Relaxed surfaces of TiTe2 (P-3m1)

Miller indices refer to the conventional cell with roughly a = 3.8 Å, c = 6.5 Å. A slab's termination, or an adsorbate's site, needn't be the most stable one. Unless it was free, the lattice is the bulk crystal's, which may come from another functional.

A (01-11) slab (12 Te and 6 Ti atoms), relaxed in r2SCAN+rVV10:
18
Lattice="3.7802 0 0 -1.8901 7.3867 0 0 0 29.8245" pbc="T T F"
Te 0 5.418 7.041
Te 1.89 1.824 7.749
Ti 1.89 7.161 7.79
Te 1.89 6.752 10.392
Ti 1.89 1.439 10.505
Te 0 3.429 10.69
Te 1.89 0.9 13.214
Ti 0 2.909 13.423
Te 1.89 4.906 13.685
Te 0 2.349 16.14
Ti 1.89 4.346 16.401
Te 0 6.354 16.611
Te 1.89 3.825 19.134
Ti 0 5.815 19.319
Te 0 0.502 19.433
Ti 0 0.093 22.035
Te 0 5.43 22.076
Te 1.89 1.837 22.783

A (01-13) slab (18 Te and 9 Ti atoms), relaxed in r2SCAN+rVV10:
27
Lattice="3.7802 0 0 -1.8901 11.8449 0 0 0 30.9369" pbc="T T F"
Te 1.89 1.739 7.378
Ti 1.89 11.822 8.419
Te 0 9.931 8.567
Te 0 4.592 9.135
Ti 1.89 2.762 9.976
Te 0 0.899 10.885
Te 1.89 7.334 10.952
Ti 0 5.48 11.766
Te 1.89 3.629 12.588
Te 0 10.027 12.816
Ti 1.89 8.166 13.589
Te 0 6.314 14.399
Te 0 0.876 14.703
Ti 0 10.858 15.468
Te 1.89 8.994 16.234
Te 1.89 3.557 16.538
Ti 0 1.705 17.348
Te 0 11.688 18.121
Te 0 6.241 18.349
Ti 1.89 4.391 19.171
Te 0 2.536 19.984
Te 1.89 8.972 20.052
Ti 0 7.108 20.961
Te 1.89 5.278 21.802
Te 0 11.785 22.37
Ti 1.89 9.894 22.518
Te 0 8.131 23.559

A (12-33) slab (20 Te and 10 Ti atoms), relaxed in r2SCAN+rVV10:
30
Lattice="7.6247 0 0 0.9371 9.9574 0 0 0 25.3552" pbc="T T F"
Te 1.944 7.831 7.176
Te 6.5 2.298 7.615
Ti 0.282 0.161 8.142
Te 2.582 1.314 8.535
Ti 0.82 3.484 9.115
Te 7.042 5.698 9.283
Te 3.247 4.702 9.422
Ti 1.733 6.945 9.78
Te 4.237 8.154 10.547
Te 8.016 9.324 10.489
Ti 1.928 0.541 11.136
Te 0.392 2.83 11.629
Te 4.322 1.789 11.667
Ti 2.846 4.081 12.237
Te 1.322 6.348 12.579
Te 5.238 5.233 12.776
Ti 3.714 7.5 13.118
Te 6.168 8.751 13.726
Te 2.237 9.792 13.688
Ti 3.694 1.082 14.22
Te 2.323 3.427 14.808
Te 6.169 2.257 14.866
Ti 4.827 4.636 15.576
Te 3.312 6.878 15.933
Te 7.142 5.883 16.072
Ti 5.74 8.097 16.24
Te 3.04 0.309 16.82
Ti 5.341 1.463 17.213
Te 7.684 9.283 17.74
Te 4.615 3.75 18.179

A (21-35) slab (24 Te and 12 Ti atoms), relaxed in r2SCAN+rVV10:
36
Lattice="9.3121 0 0 2.3018 9.7329 0 0 0 27.5668" pbc="T T F"
Te 5.181 8.372 7.556
Te 2.078 2.337 8.194
Te 1.927 6.192 9.159
Ti 4.522 6.433 9.18
Ti 2.182 0.173 9.677
Te 5.229 4.031 9.85
Te 8.865 0.093 10.074
Ti 2.532 3.735 10.419
Te 9.041 3.75 10.915
Te 5.113 7.704 11.365
Ti 2.346 7.546 11.66
Te 8.961 7.413 11.868
Te 2.892 1.51 11.971
Ti 9.397 1.458 12.455
Te 6.661 1.37 12.769
Te 2.848 5.146 12.93
Ti 9.487 5.091 13.25
Te 6.692 4.991 13.617
Te 2.83 8.907 13.949
Ti 9.347 8.807 14.316
Te 6.674 8.752 14.636
Te 9.871 2.795 14.798
Ti 7.136 2.707 15.112
Te 4.328 2.655 15.596
Te 9.873 6.485 15.699
Ti 7.176 6.352 15.907
Te 4.409 6.194 16.201
Te 7.491 0.415 16.652
Ti 4.688 0.43 17.147
Te 7.667 4.073 17.493
Te 1.991 0.134 17.716
Ti 5.038 3.993 17.89
Ti 5 7.465 18.387
Te 7.595 7.706 18.408
Te 5.142 1.828 19.373
Te 4.341 5.526 20.011

A (21-33) slab (20 Te and 10 Ti atoms), relaxed in r2SCAN+rVV10:
30
Lattice="7.6247 0 0 -0.9371 9.9574 0 0 0 26.7943" pbc="T T F"
Te 3.503 9.751 7.368
Te 2.512 3.002 8.356
Ti 3.79 7.704 8.967
Te 5.308 5.637 9.314
Te 1.458 6.654 9.505
Ti 3.697 1.049 9.657
Ti 3.045 4.518 10.479
Te 1.405 0.135 10.614
Te 4.402 9.128 11.059
Te 0.56 3.654 11.612
Te 4.457 2.58 11.777
Ti 1.981 8.104 11.876
Te -0.414 7.083 12.687
Ti 1.935 1.656 12.945
Te 3.475 5.998 12.913
Ti 1.132 5.09 13.849
Te 7.217 0.748 13.881
Te 2.544 9.621 14.107
Ti 0.15 8.6 14.918
Te 6.236 4.166 15.017
Te 2.507 3.092 15.182
Te 5.354 7.576 15.735
Te 1.662 6.611 16.18
Ti 0.023 2.229 16.316
Ti 6.995 5.698 17.137
Te 1.61 0.093 17.289
Te 5.384 1.109 17.481
Ti 5.965 9 17.827
Te 0.556 3.744 18.438
Te 6.252 6.953 19.426

A (10-13) slab (18 Te and 9 Ti atoms), relaxed in r2SCAN+rVV10:
27
Lattice="3.7802 0 0 1.8901 11.8449 0 0 0 33.377" pbc="T T F"
Te 3.78 1.665 7.661
Te 3.78 9.998 9.112
Ti 1.89 0.795 9.321
Te 1.89 7.33 10.992
Ti 1.89 10.092 11.203
Te 3.78 1.013 11.355
Te 3.78 4.634 12.814
Ti 3.78 7.403 13.019
Te 3.78 10.149 13.204
Te 1.89 1.92 14.669
Ti 1.89 4.682 14.838
Te 1.89 7.435 15.039
Te 1.89 11.063 16.517
Ti 3.78 1.975 16.689
Te 3.78 4.731 16.86
Te 3.78 8.359 18.338
Ti 3.78 11.112 18.539
Te 1.89 2.03 18.708
Te 1.89 5.646 20.173
Ti 1.89 8.391 20.358
Te 1.89 11.16 20.563
Te 3.78 2.936 22.022
Ti 3.78 5.702 22.174
Te 3.78 8.465 22.385
Ti 1.89 3.154 24.056
Te 1.89 5.796 24.265
Te 3.78 2.285 25.716

A (10-12) slab (14 Te and 7 Ti atoms), relaxed in r2SCAN+rVV10:
21
Lattice="3.7802 0 0 0 9.3121 0 0 0 32.6072" pbc="T T F"
Te 0 2.788 7.524
Ti 1.89 2.256 9.319
Te 1.89 8.936 9.623
Te 0 2.864 11.272
Ti 0 0.124 11.661
Te 0 6.688 11.985
Te 1.89 0.548 13.612
Ti 1.89 7.117 13.964
Te 1.89 4.376 14.33
Te 0 7.552 15.94
Ti 0 4.813 16.304
Te 0 2.075 16.668
Te 1.89 5.251 18.277
Ti 1.89 2.51 18.643
Te 1.89 9.079 18.995
Te 0 2.939 20.622
Ti 0 0.191 20.946
Te 0 6.763 21.335
Te 1.89 0.691 22.984
Ti 1.89 7.371 23.289
Te 0 6.839 25.084

A (20-23) slab (20 Te and 10 Ti atoms), relaxed in r2SCAN+rVV10:
30
Lattice="3.7802 0 0 1.8901 16.4876 0 0 0 30.3091" pbc="T T F"
Te 3.78 3.343 7.379
Te 1.89 10.855 8.73
Ti 1.89 3.157 9.241
Te 1.89 0.607 9.96
Ti 3.78 10.556 10.58
Te 3.78 4.064 11.081
Te 3.78 7.979 11.203
Ti 3.78 1.418 11.895
Te 1.89 11.383 12.451
Te 1.89 15.241 12.622
Ti 1.89 8.697 13.169
Te 1.89 2.13 13.763
Te 1.89 6.032 13.887
Ti 3.78 15.957 14.526
Te 3.78 9.398 15.043
Te 3.78 13.295 15.266
Ti 3.78 6.737 15.783
Te 3.78 0.174 16.422
Te 3.78 4.076 16.546
Ti 1.89 13.997 17.14
Te 1.89 7.452 17.687
Te 1.89 11.311 17.858
Ti 1.89 4.788 18.414
Te 3.78 14.715 19.107
Te 1.89 2.141 19.229
Ti 3.78 12.138 19.73
Te 3.78 5.599 20.349
Ti 3.78 3.049 21.068
Te 1.89 11.839 21.579
Te 1.89 2.863 22.93

A (30-34) slab (24 Te and 12 Ti atoms), relaxed in r2SCAN+rVV10:
36
Lattice="3.7802 0 0 0 23.7928 0 0 0 28.4135" pbc="T T F"
Te 0 3.604 7.386
Te 1.89 11.065 8.272
Te 0 18.491 9.148
Ti 1.89 3.501 9.256
Te 1.89 0.992 10.106
Ti 0 10.923 10.14
Te 0 8.399 10.944
Te 0 4.506 11.041
Ti 1.89 18.294 11.013
Te 1.89 15.762 11.797
Te 1.89 11.88 11.947
Ti 0 1.907 11.998
Te 0 19.232 12.828
Ti 1.89 9.253 12.854
Te 0 23.084 12.867
Te 1.89 6.638 13.73
Ti 0 16.604 13.711
Te 1.89 2.721 13.822
Te 0 13.987 14.591
Ti 1.89 0.105 14.703
Te 0 10.071 14.683
Te 1.89 17.418 15.546
Ti 0 7.456 15.559
Te 1.89 21.269 15.585
Ti 1.89 14.802 16.416
Te 0 4.828 16.467
Te 0 0.947 16.617
Te 1.89 12.203 17.372
Ti 0 22.207 17.4
Te 1.89 8.31 17.47
Ti 1.89 5.786 18.274
Te 0 15.717 18.308
Ti 0 13.208 19.158
Te 1.89 22.011 19.265
Te 0 5.643 20.141
Te 1.89 13.105 21.028

A (21-34) slab (22 Te and 11 Ti atoms), relaxed in r2SCAN+rVV10:
33
Lattice="9.3121 0 0 -4.6036 8.8789 0 0 0 27.305" pbc="T T F"
Te 3.588 1.084 7.449
Te 0.671 3.439 8.243
Ti -0.114 8.158 9.09
Te -1.927 6.278 9.338
Te 2.042 6.815 9.567
Ti 2.267 1.92 9.672
Te 0.394 0.175 10.327
Ti 0.259 4.876 10.451
Te 4.319 0.734 11.244
Te 7.491 3.118 11.253
Ti -2.21 7.67 11.801
Te 2.124 3.502 11.916
Te 5.112 5.863 12.319
Ti 0.072 1.698 12.643
Te -0.193 6.252 12.947
Te 2.867 8.704 13.232
Ti -2.197 4.494 13.652
Te 2.051 0.284 14.073
Te 5.111 2.735 14.358
Ti 4.847 7.29 14.662
Te -0.193 3.125 14.986
Te 2.794 5.486 15.389
Ti 7.129 1.318 15.504
Te -2.572 5.869 16.052
Te 0.6 8.254 16.061
Ti 4.659 4.111 16.854
Te 4.525 8.812 16.978
Ti 2.651 7.067 17.633
Te 2.877 2.173 17.738
Te 6.846 2.71 17.967
Ti 5.033 0.83 18.215
Te 4.247 5.549 19.062
Te 1.331 7.903 19.856

A (30-32) slab (22 Te and 11 Ti atoms), relaxed in r2SCAN+rVV10:
33
Lattice="3.7802 0 0 0 20.9162 0 0 0 28.1999" pbc="T T F"
Te 0 4.841 7.162
Te 1.89 18.462 8.182
Ti 1.89 5.207 9
Te 0 10.644 9.247
Ti 0 18.791 10.027
Te 1.89 2.972 10.421
Te 0 6.597 10.5
Ti 1.89 11.264 11.023
Te 0 16.547 11.432
Te 1.89 20.168 11.539
Ti 0 4.287 12.047
Te 0 12.751 12.433
Te 1.89 9.137 12.589
Ti 1.89 17.85 13.072
Te 0 1.97 13.557
Te 1.89 5.52 13.63
Ti 0 10.528 14.1
Te 1.89 15.536 14.57
Te 0 19.086 14.643
Ti 1.89 3.206 15.128
Te 1.89 11.919 15.611
Te 0 8.306 15.766
Ti 0 16.769 16.153
Te 1.89 0.888 16.661
Te 0 4.51 16.768
Ti 1.89 9.793 17.177
Te 0 14.459 17.7
Te 1.89 18.084 17.779
Ti 0 2.266 18.173
Te 0 10.412 18.953
Ti 1.89 15.849 19.2
Te 1.89 2.594 20.018
Te 0 16.216 21.037

A (20-21) slab (20 Te and 10 Ti atoms), relaxed in r2SCAN+rVV10:
30
Lattice="3.7802 0 0 1.8901 13.642 0 0 0 31.935" pbc="T T F"
Te 3.78 5.09 7.052
Te 3.78 11.07 8.763
Ti 1.89 5.585 8.857
Te 3.78 7.08 10.258
Te 1.89 3.451 10.43
Ti 1.89 11.831 10.485
Te 3.78 13.395 11.806
Ti 3.78 4.877 11.953
Te 1.89 9.81 12.181
Te 1.89 6.226 13.435
Te 3.78 2.671 13.635
Ti 3.78 11.291 13.634
Ti 1.89 4.037 15.118
Te 1.89 12.687 15.07
Te 3.78 9.133 15.341
Te 3.78 5.438 16.594
Ti 1.89 10.534 16.817
Te 1.89 1.884 16.865
Ti 3.78 3.28 18.301
Te 3.78 11.9 18.3
Te 1.89 8.345 18.5
Te 1.89 4.761 19.754
Ti 3.78 9.694 19.982
Te 3.78 1.175 20.129
Ti 1.89 2.74 21.45
Te 1.89 11.12 21.505
Te 3.78 7.491 21.677
Ti 1.89 8.986 23.078
Te 3.78 3.501 23.172
Te 3.78 9.481 24.883
